Relaxed crystal structures

NdIO5 (C2/c), relaxed in r2SCAN:
{"group": "C2/c", "cell": {"a": 9.052, "b": 6.548, "c": 7.669, "beta": 115.19}, "sites": [["Nd", "4e", 0, 0.4591, 0.25], ["I", "4a", 0, 0, 0], ["O", "4e", 0, 0.0768, 0.25], ["O", "8f", 0.0107, 0.2809, 0.9721], ["O", "8f", 0.2198, 0.015, 0.613]]}
